Relaxed surfaces of MgCu (Pm-3m)

Miller indices refer to the conventional cell with roughly a = 3.1 Å. A slab's termination, or an adsorbate's site, needn't be the most stable one. Unless it was free, the lattice is the bulk crystal's, which may come from another functional.

A (110) slab (7 Cu and 7 Mg atoms), relaxed in r2SCAN:
14
Lattice="3.1194 0 0 0 4.4115 0 0 0 27.5544" pbc="T T F"
Mg 0 0 6.992
Cu 1.56 2.206 7.365
Cu 1.56 0 9.199
Mg 0 2.206 9.438
Mg 0 0 11.533
Cu 1.56 2.206 11.632
Cu 1.56 0 13.777
Mg 0 2.206 13.777
Cu 1.56 2.206 15.922
Mg 0 0 16.022
Mg 0 2.206 18.116
Cu 1.56 0 18.355
Cu 1.56 2.206 20.189
Mg 0 0 20.563

A (111) slab (18 Cu and 18 Mg atoms), relaxed in r2SCAN:
36
Lattice="4.4115 0 0 0 7.6409 0 0 0 30.5287" pbc="T T F"
Cu 0 7.506 7.658
Mg 2.206 6.036 7.829
Mg 0 2.513 8.071
Cu 2.206 0.919 8.751
Cu 0 5.167 9.025
Mg 2.206 3.703 9.78
Mg 0 0.037 10.079
Cu 2.206 6.271 10.559
Cu 0 2.626 10.834
Mg 2.206 1.244 11.639
Mg 0 5.122 11.672
Cu 2.206 3.792 12.487
Cu 0 0.031 12.689
Mg 2.206 6.348 13.402
Mg 0 2.569 13.479
Cu 2.206 1.249 14.376
Cu 0 5.126 14.365
Mg 0 0 15.264
Mg 2.206 3.82 15.264
Cu 0 2.515 16.164
Cu 2.206 6.392 16.153
Mg 0 5.072 17.05
Mg 2.206 1.293 17.127
Cu 0 7.61 17.84
Cu 2.206 3.849 18.042
Mg 0 2.519 18.856
Mg 2.206 6.397 18.89
Cu 0 5.015 19.695
Cu 2.206 1.37 19.969
Mg 0 7.604 20.45
Mg 2.206 3.938 20.749
Cu 0 2.474 21.504
Cu 2.206 6.722 21.778
Mg 0 5.128 22.458
Mg 2.206 1.604 22.7
Cu 0 0.135 22.871

A (221) slab (30 Cu and 30 Mg atoms), relaxed in r2SCAN:
60
Lattice="6.9751 0 0 -2.79 8.3701 0 0 0 29.9168" pbc="T T F"
Cu 0.833 0.673 7.627
Mg 1.282 3.267 7.566
Mg -0.184 7.038 7.736
Cu 3.096 1.379 8.28
Mg 2.612 8.294 8.332
Cu 2.138 5.663 8.472
Mg 4.261 3.842 8.588
Cu 4.493 6.545 9.121
Cu -0.537 2.183 9.23
Mg -0.066 4.799 9.758
Mg 1.438 0.446 10.011
Cu 2.062 3.071 10.127
Cu 0.939 7.271 10.205
Mg 4.194 1.5 10.745
Mg 2.824 5.506 10.925
Cu 3.347 8.1 11.079
Cu 4.95 3.944 11.332
Mg 0.019 2.307 11.841
Mg -1.413 6.537 11.804
Cu 0.637 4.87 12.361
Cu 2.182 0.706 12.48
Mg 2.775 3.262 12.869
Mg 1.413 7.424 12.858
Cu 4.853 1.622 13.394
Cu 3.508 5.806 13.469
Mg 6.962 0.002 13.858
Mg 5.563 4.17 13.912
Cu -0.703 6.744 14.404
Cu 0.681 2.549 14.453
Mg 2.79 0.93 14.958
Mg 1.395 5.115 14.958
Cu 3.493 3.486 15.513
Cu 2.109 7.681 15.464
Mg 4.202 6.06 16.005
Mg 5.593 1.858 16.059
Cu -0.718 4.424 16.448
Cu 0.727 0.238 16.522
Mg 0.015 6.968 17.047
Mg 1.377 2.807 17.059
Cu 3.398 1.154 17.437
Cu 2.153 5.36 17.556
Mg 4.203 3.693 18.113
Mg 2.771 7.924 18.076
Cu 4.816 6.286 18.585
Cu -0.557 2.13 18.838
Mg -0.034 4.724 18.992
Mg 1.387 0.36 19.172
Cu 1.851 2.959 19.711
Cu 0.728 7.159 19.79
Mg 4.142 1.414 19.906
Mg 2.856 5.432 20.159
Cu 3.327 8.047 20.687
Cu 5.273 3.685 20.796
Mg -1.471 6.388 21.329
Cu 0.652 4.567 21.445
Cu 2.484 0.481 21.637
Mg 0.178 1.936 21.585
Mg 2.974 3.192 22.181
Cu 4.747 1.187 22.29
Mg 1.508 6.963 22.351
